Relaxed point defects in CdZnSeS (R3m)

Each is one defect in a periodic cell, named by the atoms that it adds and removes. Nearby atoms may have rearranged, and its site needn't be the most stable one. Unless it was free, the lattice is the bulk crystal's, which may come from another functional.

Cd in place of one S atom (Cd13S11Se12Zn12, charge -2), relaxed in r2SCAN:
48
Lattice="-8.0905 2.3355 -6.7628 -2.0226 -8.1743 -6.7628 -10.1131 1.1678 6.7628" pbc="T T T"
Cd -9.558 -5.503 -12.706
Zn -10.09 -3.39 -10.938
Cd -10.271 -5.93 -10.134
Se -10.105 -3.527 -8.088
Se -14.098 -3.505 -7.893
Se -6.09 -3.515 -7.887
Se -3.776 -7.182 -7.686
Se -8.107 0.322 -7.686
Cd -4.113 -4.796 -6.807
Cd -12.054 -4.697 -6.784
Cd -8.153 -4.711 -6.82
Cd -10.028 -1.204 -6.829
Cd -6.208 -1.162 -6.809
Cd -16.115 -4.679 -6.747
Cd -14.188 -1.183 -6.734
S -8.092 -4.668 -4.276
S -4.161 -4.6 -4.267
S -6.059 -1.3 -4.27
S -12.108 -4.724 -4.222
S -15.936 -4.645 -4.202
S -10.212 -1.313 -4.248
S -14.14 -1.161 -4.2
S -18.059 -0.962 -4.201
Zn -5.965 1.136 -4.175
S -12.309 2.319 -4.245
Zn -6.092 -5.863 -3.581
Zn -10.077 -5.817 -3.569
Zn -16.149 -2.312 -3.563
Zn -8.116 -2.336 -3.581
Zn -12.163 -2.428 -3.535
Zn -4.14 -2.392 -3.475
Zn -10.389 1.007 -3.458
Zn -14.248 1.183 -3.535
Zn -14.074 -5.868 -3.367
Se -6.074 1.18 -1.324
Se -10.013 -5.788 -1.14
Se -12.182 -2.358 -1.079
Se -8.065 -2.285 -1.131
Se -14.198 1.136 -1.078
Se -4.054 -2.34 -1.035
Se -10.331 1.039 -0.875
Cd -4.03 0.089 -0.057
Cd -10.088 -3.452 0.017
Cd -8.066 0.081 -0.024
Cd -12.329 -0.114 0.259
S -8.114 0.052 2.541
S -12.191 -0.034 2.74
Zn -10.086 -1.073 3.397

Cd in place of one S atom (Cd13S11Se12Zn12, charge -4), loosely relaxed in r2SCAN:
48
Lattice="-8.0905 2.3355 -6.7628 -2.0226 -8.1743 -6.7628 -10.1131 1.1678 6.7628" pbc="T T T"
Cd -10.068 -5.862 -12.533
Zn -10.084 -3.623 -11.068
Cd -10.201 -5.817 -9.578
Se -3.818 -7.133 -7.88
Se -14.14 -3.502 -7.852
Se -6.075 -3.511 -7.9
Se -8.077 0.247 -7.892
Se -10.084 -3.311 -7.824
Cd -4.112 -4.826 -6.796
Cd -8.159 -4.714 -6.812
Cd -16.264 -4.62 -6.809
Cd -6.218 -1.149 -6.792
Cd -12.036 -4.644 -6.745
Cd -14.141 -1.156 -6.729
Cd -9.978 -1 -6.63
S -16.019 -4.6 -4.278
S -4.154 -4.63 -4.255
S -18.047 -1.047 -4.286
Zn -10.034 1.21 -4.313
S -12.137 -4.703 -4.21
S -8.092 -4.68 -4.245
S -6.09 -1.286 -4.249
S -14.11 -1.139 -4.188
Zn -6.176 1.237 -4.159
S -10.167 -1.345 -4.111
S -12.314 2.377 -4.12
Zn -6.098 -5.823 -3.554
Zn -8.096 -2.381 -3.554
Zn -16.142 -2.312 -3.592
Zn -14.178 -5.83 -3.497
Zn -10.08 -5.821 -3.528
Zn -12.144 -2.425 -3.492
Zn -4.144 -2.396 -3.533
Zn -14.238 1.212 -3.497
Se -10.246 -5.924 -1.145
Se -8.084 -2.33 -1.09
Se -4.028 -2.329 -1.069
Se -5.88 1.097 -1.09
Se -12.185 -2.341 -1.041
Se -14.18 1.134 -1.043
Se -10.183 1.134 -0.965
Cd -10.118 -3.609 -0.053
Cd -8.018 0.073 -0.014
Cd -3.837 0.032 0.125
Cd -12.17 -0.022 0.159
S -8.107 0.025 2.53
S -12.212 -0.045 2.643
Zn -10.103 -1.166 3.247

Cd in place of one S atom (Cd13S11Se12Zn12, charge +3, atomic moments summing to 0.5 μB), relaxed in r2SCAN:
48
Lattice="-8.0905 2.3355 -6.7628 -2.0226 -8.1743 -6.7628 -10.1131 1.1678 6.7628" pbc="T T T"
Zn -10.085 -2.786 -10.192
Cd -10.135 -5.858 -9.505
Se -4.184 -6.904 -7.883
Se -10.119 -3.551 -7.902
Se -14.187 -3.483 -7.888
Se -6.021 -3.475 -7.892
Se -8.068 -0.172 -7.886
Cd -16.189 -4.706 -6.773
Cd -12.25 -4.631 -6.707
Cd -7.978 -4.607 -6.731
Cd -14.172 -1.179 -6.723
Cd -10.169 -1.113 -6.718
S -16.092 -4.645 -4.253
S -18.139 -1.091 -4.257
S -12.102 -4.706 -4.213
S -8.061 -4.653 -4.241
S -4.075 -4.603 -4.226
S -10.167 -1.285 -4.222
S -14.171 -1.176 -4.218
S -6.021 -1.224 -4.228
S -12.26 2.34 -4.223
Zn -14.109 -5.807 -3.571
Zn -10.048 -5.809 -3.576
Zn -12.221 -2.42 -3.567
Zn -4.011 -2.314 -3.567
Zn -14.268 1.134 -3.566
Zn -6.093 -5.814 -3.526
Zn -8.077 -2.366 -3.527
Zn -16.157 -2.312 -3.538
Zn -10.747 0.798 -3.441
Zn -5.442 0.838 -3.427
Se -10.058 -5.81 -1.137
Se -8.081 -2.373 -1.126
Se -4.07 -2.352 -1.134
Se -12.098 -2.286 -1.143
Se -14.094 1.172 -1.142
Se -10.096 1.175 -1.141
Se -6.108 1.181 -1.132
Cd -10.14 -3.496 -0.013
Cd -14.089 -3.417 0.018
Cd -4.022 -0.082 0.047
Cd -16.069 0.018 0.018
Cd -8.111 -0.125 0.056
Cd -12.186 -0.031 0.095
S -12.104 0.027 2.591
S -8.101 0.038 2.551
Zn -10.072 -1.126 3.189
Cd -10.177 1.13 6.095

Cd in place of one S atom (Cd13S11Se12Zn12, charge -1, atomic moments summing to 0.5 μB), relaxed in r2SCAN:
48
Lattice="-8.0905 2.3355 -6.7628 -2.0226 -8.1743 -6.7628 -10.1131 1.1678 6.7628" pbc="T T T"
Cd -9.754 -5.589 -12.704
Zn -10.16 -3.373 -10.846
Cd -10.203 -5.898 -10.047
Se -10.092 -3.538 -8.063
Se -14.107 -3.504 -7.893
Se -6.098 -3.518 -7.9
Se -3.789 -7.15 -7.711
Se -8.09 0.309 -7.698
Cd -10.026 -1.188 -6.854
Cd -4.098 -4.756 -6.825
Cd -8.134 -4.7 -6.764
Cd -6.172 -1.165 -6.827
Cd -16.127 -4.67 -6.746
Cd -12.063 -4.632 -6.737
Cd -14.168 -1.172 -6.749
S -4.164 -4.573 -4.282
S -10.196 -1.287 -4.267
S -6.047 -1.319 -4.286
S -16.013 -4.69 -4.204
S -12.111 -4.704 -4.199
S -8.12 -4.683 -4.224
S -14.17 -1.168 -4.211
S -18.119 -1.011 -4.203
S -12.264 2.322 -4.248
Zn -5.987 1.054 -4.049
Zn -6.084 -5.834 -3.576
Zn -16.19 -2.347 -3.574
Zn -8.101 -2.343 -3.579
Zn -10.107 -5.84 -3.502
Zn -12.182 -2.395 -3.541
Zn -4.088 -2.356 -3.522
Zn -10.463 0.951 -3.512
Zn -14.233 1.169 -3.539
Zn -14.091 -5.87 -3.401
Se -6.066 1.187 -1.277
Se -12.153 -2.335 -1.093
Se -8.069 -2.296 -1.133
Se -4.04 -2.333 -1.075
Se -14.166 1.149 -1.09
Se -10.096 -5.834 -1.044
Se -10.175 1.128 -1.018
Cd -4.005 0.077 -0.066
Cd -10.084 -3.465 0.019
Cd -8.018 0.035 0.024
Cd -12.216 -0.047 0.144
S -12.147 -0.008 2.647
S -8.112 0.033 2.566
Zn -10.108 -1.099 3.374

Cd in place of one S atom (Cd13S11Se12Zn12, charge -3, atomic moments summing to 0.6 μB), relaxed in r2SCAN:
48
Lattice="-8.0905 2.3355 -6.7628 -2.0226 -8.1743 -6.7628 -10.1131 1.1678 6.7628" pbc="T T T"
Cd -10.083 -5.839 -12.467
Zn -10.063 -3.503 -10.992
Cd -10.186 -5.839 -9.714
Se -14.132 -3.508 -7.861
Se -6.091 -3.518 -7.884
Se -10.101 -3.447 -7.927
Se -3.812 -7.143 -7.799
Se -8.085 0.269 -7.799
Cd -4.094 -4.79 -6.802
Cd -8.15 -4.714 -6.755
Cd -16.235 -4.622 -6.785
Cd -6.188 -1.155 -6.8
Cd -12.069 -4.669 -6.712
Cd -14.143 -1.16 -6.741
Cd -10 -1.122 -6.743
S -4.143 -4.607 -4.258
S -6.068 -1.28 -4.256
Zn -10.131 1.151 -4.289
S -12.126 -4.719 -4.185
S -8.105 -4.679 -4.205
S -15.988 -4.622 -4.244
S -10.185 -1.367 -4.206
S -14.124 -1.152 -4.197
S -18.053 -1.009 -4.248
S -12.345 2.372 -4.194
Zn -6.063 1.204 -4.132
Zn -6.087 -5.833 -3.563
Zn -8.099 -2.355 -3.564
Zn -16.149 -2.314 -3.572
Zn -14.134 -5.856 -3.45
Zn -10.093 -5.825 -3.46
Zn -12.153 -2.423 -3.502
Zn -4.113 -2.371 -3.535
Zn -14.247 1.192 -3.506
Se -5.993 1.136 -1.17
Se -10.267 -5.938 -1.053
Se -12.158 -2.332 -1.053
Se -8.082 -2.317 -1.101
Se -4.024 -2.324 -1.072
Se -14.165 1.145 -1.055
Se -10.124 1.162 -1.084
Cd -10.097 -3.586 -0.025
Cd -8.051 0.053 0.032
Cd -3.941 0.069 0.036
Cd -12.12 0.009 0.098
S -12.174 -0.019 2.611
S -8.123 0.039 2.567
Zn -10.111 -1.119 3.308

Cd in place of one Se atom (Cd13S12Se11Zn12, charge +2), relaxed in r2SCAN:
48
Lattice="-8.0905 2.3355 -6.7628 -2.0226 -8.1743 -6.7628 -10.1131 1.1678 6.7628" pbc="T T T"
Cd -10.122 -5.842 -13.385
S -10.081 -5.831 -10.91
Zn -10.157 -3.496 -10.271
Se -3.913 -6.979 -7.891
Se -6.089 -3.52 -7.862
Se -14.316 -3.433 -7.904
Se -7.997 0.103 -7.888
Se -10.158 -3.444 -7.847
Cd -12.243 -4.622 -6.868
Cd -8.148 -4.711 -6.848
Cd -10.038 -1.09 -6.77
Cd -4.086 -4.663 -6.713
Cd -6.084 -1.214 -6.711
Cd -14.069 -1.119 -6.691
Cd -16.002 -4.832 -6.579
S -12.147 -4.675 -4.284
S -8.133 -4.699 -4.266
Zn -10.15 -5.867 -4.207
S -4.076 -4.682 -4.197
S -14.143 -1.16 -4.188
S -6.097 -1.194 -4.2
S -10.108 -1.15 -4.234
S -12.115 2.329 -4.234
S -16.176 -4.677 -4.133
S -18.212 -1.17 -4.134
Zn -14.144 -5.907 -3.566
Zn -6.082 -5.882 -3.6
Zn -4.078 -2.351 -3.556
Zn -12.1 -2.315 -3.589
Zn -8.138 -2.333 -3.599
Zn -14.12 1.187 -3.586
Zn -16.154 -2.319 -3.527
Zn -6.066 1.118 -3.511
Zn -10.117 1.161 -3.532
Cd -9.986 -5.767 -1.402
Se -8.105 -2.515 -1.141
Se -12.15 -2.392 -1.141
Se -4.004 -2.313 -1.122
Se -6.038 1.091 -1.086
Se -14.218 1.176 -1.138
Se -10.111 1.167 -1.101
Cd -8.103 -0.125 -0.108
Cd -12.163 -0.016 -0.038
Cd -3.94 0.024 -0.005
Cd -10.159 -3.278 0.184
S -12.16 -0.021 2.505
S -8.096 -0.017 2.477
Zn -10.16 -1.133 3.201

Cd in place of one Se atom (Cd13S12Se11Zn12, charge +4), loosely relaxed in r2SCAN:
48
Lattice="-8.0905 2.3355 -6.7628 -2.0226 -8.1743 -6.7628 -10.1131 1.1678 6.7628" pbc="T T T"
S -10.102 -5.823 -10.824
Zn -10.139 -3.461 -10.274
Se -4.059 -7.014 -7.86
Se -6.073 -3.482 -7.907
Se -14.351 -3.403 -7.914
Se -10.091 -3.45 -7.856
Cd -12.232 -4.635 -7.154
Cd -8.086 -4.669 -6.81
Cd -9.935 -1.106 -6.808
Cd -14.009 -1.124 -6.701
Cd -15.937 -4.883 -6.613
Cd -4.172 -4.598 -6.644
Cd -6.047 -1.237 -6.648
Cd -8.452 2.08 -6.43
S -12.095 -4.72 -4.37
Zn -10.029 -5.921 -4.282
S -8.1 -4.688 -4.266
S -10.061 -1.13 -4.267
S -16.219 -4.671 -4.181
S -4.073 -4.7 -4.167
S -6.093 -1.212 -4.163
S -14.131 -1.146 -4.204
S -18.191 -1.154 -4.112
S -12.1 2.319 -4.148
Zn -12.074 -2.17 -3.729
Zn -14.334 -5.987 -3.637
Zn -6.103 -5.871 -3.598
Zn -8.136 -2.35 -3.607
Zn -16.128 -2.315 -3.564
Zn -14.115 1.187 -3.565
Zn -4.114 -2.387 -3.532
Zn -10.116 1.135 -3.477
Zn -6.082 1.087 -3.535
Cd -11.922 -4.835 -1.874
Se -8.042 -2.525 -1.166
Se -12.118 -2.354 -1.15
Se -3.927 -2.338 -1.112
Se -14.201 1.121 -1.123
Se -10.048 1.068 -1.057
Se -5.982 1.164 -1.112
Se -17.997 1.298 -1.132
Cd -7.959 -0.146 -0.106
Cd -4.174 -0.129 0.146
Cd -12.143 0.126 0.066
Cd -10.025 -3.021 0.276
S -8.053 -0.042 2.473
S -12.16 -0.076 2.558
Zn -10.104 -1.124 3.208

Cd in place of one Se atom (Cd13S12Se11Zn12, charge -2), relaxed in r2SCAN:
48
Lattice="-8.0905 2.3355 -6.7628 -2.0226 -8.1743 -6.7628 -10.1131 1.1678 6.7628" pbc="T T T"
S -10.164 -5.843 -10.844
Zn -10.098 -3.512 -10.216
Se -14.357 -3.558 -7.928
Se -6.05 -3.482 -7.87
Se -3.824 -7.045 -7.824
Se -10.159 -3.43 -7.772
Se -8.014 0.307 -7.753
Cd -16.938 -4.336 -7.386
Cd -8.111 -4.761 -6.911
Cd -12.283 -4.662 -6.867
Cd -9.99 -1.038 -6.736
Cd -19.621 -4.269 -6.588
S -7.846 -4.706 -4.407
S -12.719 -4.383 -4.432
S -16.348 -4.661 -4.272
S -14.256 -1.128 -4.254
S -3.963 -4.659 -4.224
S -10.124 -1.198 -4.201
S -6.1 -1.191 -4.206
S -12.105 2.301 -4.206
S -18.238 -1.112 -4.064
Zn -5.937 -5.825 -3.572
Zn -8.077 -2.457 -3.557
Zn -12.293 -2.209 -3.568
Zn -14.43 -5.738 -3.521
Zn -16.25 -2.409 -3.548
Zn -4.056 -2.322 -3.541
Zn -14.174 1.092 -3.5
Zn -10.13 1.129 -3.498
Zn -6.101 1.186 -3.522
Zn -9.321 -6.37 -3.273
Cd -11.091 -4.804 -2.403
Se -8.293 -2.614 -1.105
Se -4.051 -2.36 -1.083
Se -12.047 -2.281 -1.089
Se -6.026 1 -1.072
Se -10.12 1.119 -1.053
Se -14.119 1.287 -1.078
Cd -8.126 -0.23 -0.102
Cd -6.105 -3.563 -0.04
Cd -14.107 -3.483 -0.035
Cd -3.871 0.005 0.032
Cd -16.151 0.058 -0.023
Cd -12.232 0.019 0.111
Cd -10.24 -4.069 0.185
S -8.059 -0.213 2.419
S -12.168 0.052 2.648
Zn -10.112 -1.12 3.323

Cd in place of one Se atom (Cd13S12Se11Zn12, charge +1, atomic moments summing to 0.5 μB), relaxed in r2SCAN:
48
Lattice="-8.0905 2.3355 -6.7628 -2.0226 -8.1743 -6.7628 -10.1131 1.1678 6.7628" pbc="T T T"
S -10.093 -5.797 -10.989
Zn -10.17 -3.509 -10.247
Se -14.434 -3.488 -7.921
Se -6.151 -3.51 -7.85
Se -3.8 -7.06 -7.789
Se -10.235 -3.348 -7.821
Cd -8.253 -4.754 -6.961
Cd -4.126 -4.687 -6.787
Cd -12.262 -4.616 -6.83
Cd -6.222 -1.173 -6.754
Cd -9.996 -0.95 -6.776
Cd -15.926 -5.067 -6.408
S -8.101 -4.669 -4.399
S -12.176 -4.668 -4.287
S -12.138 2.336 -4.254
S -4.088 -4.676 -4.229
S -14.163 -1.164 -4.212
S -6.124 -1.185 -4.215
S -10.113 -1.137 -4.243
Zn -10.178 -5.917 -3.951
S -16.185 -4.688 -4.022
S -18.24 -1.119 -4.048
Zn -6.103 -5.852 -3.687
Zn -8.138 -2.362 -3.611
Zn -12.113 -2.324 -3.579
Zn -4.097 -2.343 -3.577
Zn -14.158 1.199 -3.62
Zn -10.096 1.195 -3.601
Zn -16.187 -2.283 -3.509
Zn -6.161 1.132 -3.502
Zn -14.127 -5.877 -3.442
Cd -9.205 -5.604 -1.547
Se -8.313 -2.626 -1.137
Se -12.133 -2.41 -1.125
Se -4.075 -2.35 -1.129
Se -6.085 1.003 -1.076
Se -14.219 1.087 -1.144
Se -10.14 1.2 -1.145
Se -18.116 1.54 -1.052
Cd -8.203 -0.209 -0.131
Cd -11.504 -6.531 -0.002
Cd -6.107 -3.444 0.025
Cd -12.123 -0.07 -0.005
Cd -3.905 0.007 -0.031
Cd -10.379 -3.782 0.241
S -8.12 -0.076 2.415
S -12.171 0.007 2.539
Zn -10.144 -1.114 3.282

Cd in place of one Se atom (Cd13S12Se11Zn12, charge +3, atomic moments summing to 0.5 μB), relaxed in r2SCAN:
48
Lattice="-8.0905 2.3355 -6.7628 -2.0226 -8.1743 -6.7628 -10.1131 1.1678 6.7628" pbc="T T T"
S -10.099 -5.818 -10.871
Zn -10.16 -3.47 -10.268
Se -3.994 -6.973 -7.9
Se -6.103 -3.493 -7.889
Se -14.324 -3.411 -7.897
Se -7.961 0.099 -7.91
Se -10.123 -3.445 -7.845
Cd -12.23 -4.625 -6.983
Cd -8.123 -4.699 -6.816
Cd -10.001 -1.096 -6.778
Cd -4.149 -4.611 -6.689
Cd -6.077 -1.217 -6.682
Cd -14.056 -1.1 -6.713
Cd -15.995 -4.84 -6.635
Cd -8.211 2.212 -6.54
S -12.129 -4.694 -4.281
S -8.102 -4.684 -4.261
Zn -10.047 -5.904 -4.153
S -16.221 -4.66 -4.188
S -4.08 -4.678 -4.191
S -6.103 -1.192 -4.185
S -14.154 -1.144 -4.209
S -10.101 -1.142 -4.245
S -12.107 2.328 -4.187
S -18.217 -1.168 -4.138
Zn -12.118 -2.232 -3.659
Zn -14.268 -5.929 -3.624
Zn -6.088 -5.869 -3.585
Zn -8.14 -2.339 -3.601
Zn -14.121 1.19 -3.578
Zn -4.099 -2.354 -3.55
Zn -16.157 -2.308 -3.548
Zn -6.083 1.113 -3.521
Zn -10.114 1.151 -3.512
Cd -11.508 -5.041 -1.717
Se -8.082 -2.484 -1.154
Se -12.143 -2.383 -1.154
Se -3.968 -2.321 -1.123
Se -14.21 1.144 -1.132
Se -10.078 1.128 -1.082
Se -6.01 1.126 -1.097
Cd -8.039 -0.12 -0.079
Cd -12.142 0.046 0.005
Cd -4.041 -0.049 0.073
Cd -10.054 -3.318 0.187
S -12.167 -0.037 2.521
S -8.08 -0.03 2.491
Zn -10.141 -1.137 3.176

Cd in place of one Se atom (Cd13S12Se11Zn12, charge -1, atomic moments summing to 0.5 μB), relaxed in r2SCAN:
48
Lattice="-8.0905 2.3355 -6.7628 -2.0226 -8.1743 -6.7628 -10.1131 1.1678 6.7628" pbc="T T T"
S -10.158 -5.831 -10.806
Zn -10.108 -3.489 -10.189
Se -3.823 -7.041 -7.863
Se -14.393 -3.54 -7.917
Se -6.052 -3.478 -7.857
Se -8.008 0.342 -7.768
Se -10.189 -3.427 -7.749
Cd -16.955 -4.268 -7.38
Cd -8.13 -4.764 -6.936
Cd -12.312 -4.666 -6.837
Cd -14.175 -1.205 -6.779
Cd -9.981 -1.025 -6.734
Cd -19.685 -4.277 -6.517
S -7.841 -4.705 -4.421
S -12.655 -4.401 -4.377
S -16.357 -4.646 -4.301
S -3.968 -4.661 -4.224
S -10.113 -1.191 -4.2
S -6.104 -1.195 -4.212
S -14.234 -1.132 -4.231
S -12.093 2.305 -4.201
S -18.233 -1.099 -4.028
Zn -5.932 -5.828 -3.567
Zn -14.442 -5.743 -3.575
Zn -8.075 -2.447 -3.555
Zn -4.06 -2.327 -3.552
Zn -12.258 -2.206 -3.567
Zn -16.24 -2.403 -3.53
Zn -14.149 1.094 -3.503
Zn -10.125 1.127 -3.495
Zn -6.09 1.176 -3.519
Zn -9.339 -6.306 -3.444
Cd -11.157 -5.012 -2.321
Se -8.293 -2.65 -1.103
Se -12.011 -2.359 -1.086
Se -4.04 -2.359 -1.091
Se -6.011 0.996 -1.076
Se -14.163 1.338 -1.078
Se -10.11 1.124 -1.05
Cd -8.113 -0.249 -0.13
Cd -14.124 -3.491 -0.031
Cd -12.223 0.019 0.05
Cd -3.864 -0.007 0.04
Cd -16.177 0.06 -0.025
Cd -10.208 -4.056 0.252
S -8.025 -0.201 2.4
S -12.176 0.046 2.595
Zn -10.112 -1.092 3.299

Zn in place of one S atom (Cd12S11Se12Zn13, charge +4), relaxed in r2SCAN:
48
Lattice="-8.0905 2.3355 -6.7628 -2.0226 -8.1743 -6.7628 -10.1131 1.1678 6.7628" pbc="T T T"
Zn -10.07 -2.733 -10.238
Zn -10.138 -5.86 -8.383
Se -4.232 -6.876 -7.922
Se -10.123 -3.538 -7.95
Se -14.23 -3.45 -7.937
Se -5.971 -3.447 -7.924
Se -8.068 -0.23 -7.926
Cd -16.225 -4.679 -6.811
Cd -12.362 -4.587 -6.702
Cd -7.887 -4.561 -6.739
Cd -14.16 -1.172 -6.719
Cd -10.173 -1.049 -6.697
S -16.085 -4.627 -4.297
S -8.052 -4.644 -4.271
S -4.058 -4.597 -4.268
S -6.013 -1.212 -4.268
S -18.123 -1.102 -4.3
S -12.101 -4.702 -4.239
S -10.173 -1.288 -4.232
S -14.164 -1.168 -4.23
S -12.27 2.349 -4.236
Zn -14.111 -5.791 -3.611
Zn -10.038 -5.794 -3.608
Zn -6.07 -5.792 -3.568
Zn -12.23 -2.423 -3.593
Zn -8.058 -2.353 -3.566
Zn -16.148 -2.308 -3.56
Zn -4.02 -2.317 -3.603
Zn -14.28 1.134 -3.592
Zn -5.375 0.822 -3.47
Zn -10.847 0.749 -3.443
Se -10.113 -5.84 -1.178
Se -8.075 -2.431 -1.173
Se -4.075 -2.357 -1.161
Se -12.057 -2.259 -1.173
Se -14.052 1.195 -1.171
Se -10.109 1.159 -1.17
Se -6.1 1.166 -1.181
Cd -10.139 -3.538 -0.05
Cd -14.042 -3.404 -0.023
Cd -16.035 0.05 -0.02
Cd -8.123 -0.25 0.064
Cd -12.263 -0.074 0.146
Cd -3.966 -0.119 0.066
S -8.098 0.048 2.525
S -12.094 0.026 2.607
Zn -10.047 -1.147 3.148
Cd -10.253 1.086 5.955

Zn in place of one S atom (Cd12S11Se12Zn13, charge -2), relaxed in r2SCAN:
48
Lattice="-8.0905 2.3355 -6.7628 -2.0226 -8.1743 -6.7628 -10.1131 1.1678 6.7628" pbc="T T T"
Zn -10.156 -3.498 -10.832
Zn -10.318 -5.958 -10.419
Se -10.095 -3.511 -8.085
Se -14.091 -3.497 -7.891
Se -6.081 -3.513 -7.896
Se -3.772 -7.173 -7.697
Se -8.098 0.319 -7.697
Cd -4.107 -4.788 -6.802
Cd -12.033 -4.672 -6.785
Cd -8.153 -4.709 -6.834
Cd -10.023 -1.204 -6.815
Cd -6.198 -1.164 -6.804
Cd -16.097 -4.68 -6.738
Cd -14.173 -1.173 -6.735
Cd -19.659 -4.333 -6.019
S -8.103 -4.675 -4.281
S -4.163 -4.608 -4.264
S -6.064 -1.301 -4.266
S -16.003 -4.676 -4.199
S -12.119 -4.709 -4.221
S -10.197 -1.278 -4.234
S -14.155 -1.168 -4.2
S -18.11 -1.016 -4.199
S -12.277 2.314 -4.232
Zn -6.086 1.128 -4.065
Zn -6.098 -5.869 -3.582
Zn -10.096 -5.829 -3.579
Zn -16.177 -2.339 -3.576
Zn -8.124 -2.341 -3.582
Zn -12.153 -2.4 -3.54
Zn -4.132 -2.39 -3.48
Zn -14.231 1.184 -3.546
Zn -14.098 -5.862 -3.383
Zn -10.292 1.064 -3.407
Se -6.058 1.181 -1.318
Se -9.979 -5.765 -1.144
Se -12.175 -2.354 -1.081
Se -8.056 -2.28 -1.129
Se -14.195 1.144 -1.084
Se -4.039 -2.332 -1.037
Se -10.289 1.067 -0.881
Cd -10.079 -3.431 0.026
Cd -8.04 0.089 -0.025
Cd -4.026 0.094 -0.044
Cd -12.301 -0.093 0.223
S -8.12 0.034 2.542
S -12.186 -0.03 2.713
Zn -10.103 -1.11 3.38

Zn in place of one S atom (Cd12S11Se12Zn13, charge -4), loosely relaxed in r2SCAN:
48
Lattice="-8.0905 2.3355 -6.7628 -2.0226 -8.1743 -6.7628 -10.1131 1.1678 6.7628" pbc="T T T"
Cd -10.112 -5.862 -12.437
Zn -10.07 -3.639 -10.832
Zn -10.167 -5.835 -9.757
Se -3.792 -7.137 -7.869
Se -14.162 -3.503 -7.871
Se -6.074 -3.498 -7.9
Se -10.084 -3.335 -7.896
Se -8.074 0.271 -7.862
Cd -8.167 -4.724 -6.856
Cd -4.102 -4.819 -6.796
Cd -12.041 -4.66 -6.812
Cd -16.282 -4.629 -6.814
Cd -14.14 -1.15 -6.752
Cd -6.213 -1.136 -6.788
Cd -9.969 -1.054 -6.674
S -12.132 -4.709 -4.259
S -8.093 -4.668 -4.274
S -16.029 -4.61 -4.281
S -4.139 -4.635 -4.255
S -18.07 -1.049 -4.286
S -6.088 -1.253 -4.248
S -14.125 -1.144 -4.209
S -10.179 -1.322 -4.149
Zn -10.023 1.209 -4.053
S -12.295 2.355 -4.14
Zn -6.172 1.279 -3.97
Zn -6.097 -5.829 -3.576
Zn -8.097 -2.359 -3.572
Zn -16.157 -2.315 -3.597
Zn -14.168 -5.832 -3.497
Zn -10.081 -5.816 -3.527
Zn -12.149 -2.431 -3.522
Zn -4.143 -2.387 -3.548
Zn -14.246 1.212 -3.521
Se -10.282 -5.943 -1.138
Se -12.181 -2.334 -1.066
Se -8.097 -2.335 -1.107
Se -4.015 -2.329 -1.079
Se -14.175 1.13 -1.064
Se -10.171 1.133 -1.064
Se -5.876 1.086 -1.112
Cd -10.13 -3.618 -0.056
Cd -8.026 0.082 -0.058
Cd -12.132 -0.003 0.134
Cd -3.838 0.037 0.106
S -8.114 0.033 2.5
S -12.2 -0.039 2.629
Zn -10.098 -1.162 3.269

Zn in place of one S atom (Cd12S11Se12Zn13, charge -1, atomic moments summing to 0.5 μB), relaxed in r2SCAN:
48
Lattice="-8.0905 2.3355 -6.7628 -2.0226 -8.1743 -6.7628 -10.1131 1.1678 6.7628" pbc="T T T"
Zn -10.112 -3.451 -10.802
Zn -10.106 -6.106 -10.623
Se -10.094 -3.611 -8.183
Se -4.023 -6.99 -7.866
Se -14.169 -3.517 -7.879
Se -6.17 -3.362 -7.882
Se -8.158 0.433 -7.647
Cd -9.972 -1.283 -6.917
Cd -12.082 -4.663 -6.841
Cd -8.137 -4.703 -6.828
Cd -4.193 -4.619 -6.819
Cd -16.187 -4.702 -6.713
Cd -14.164 -1.183 -6.737
Cd -6.229 -1.004 -6.747
Cd -1.985 -7.379 -6.237
S -12.117 -4.722 -4.278
S -8.106 -4.7 -4.268
S -4.144 -4.614 -4.277
S -10.161 -1.352 -4.312
S -16.114 -4.675 -4.182
S -6.044 -1.281 -4.221
S -14.153 -1.182 -4.201
S -18.124 -0.983 -4.192
S -12.176 2.268 -4.135
Zn -6.087 -5.865 -3.568
Zn -12.149 -2.423 -3.569
Zn -8.104 -2.384 -3.578
Zn -16.201 -2.313 -3.555
Zn -14.127 -5.85 -3.55
Zn -10.105 -5.839 -3.54
Zn -4.078 -2.375 -3.524
Zn -10.207 0.93 -3.507
Zn -5.956 0.992 -3.511
Zn -14.186 1.156 -3.5
Se -10.068 -5.803 -1.098
Se -12.155 -2.382 -1.112
Se -4.006 -2.407 -1.077
Se -8.049 -2.295 -1.135
Se -14.163 1.125 -1.051
Se -10.167 1.084 -1.022
Se -5.931 1.076 -1.023
Cd -10.054 -3.437 0.028
Cd -12.184 -0.084 0.119
Cd -3.904 -0.098 0.116
Cd -8.054 0.028 0.051
S -12.151 -0.017 2.632
S -8.081 0.016 2.595
Zn -10.089 -1.061 3.424
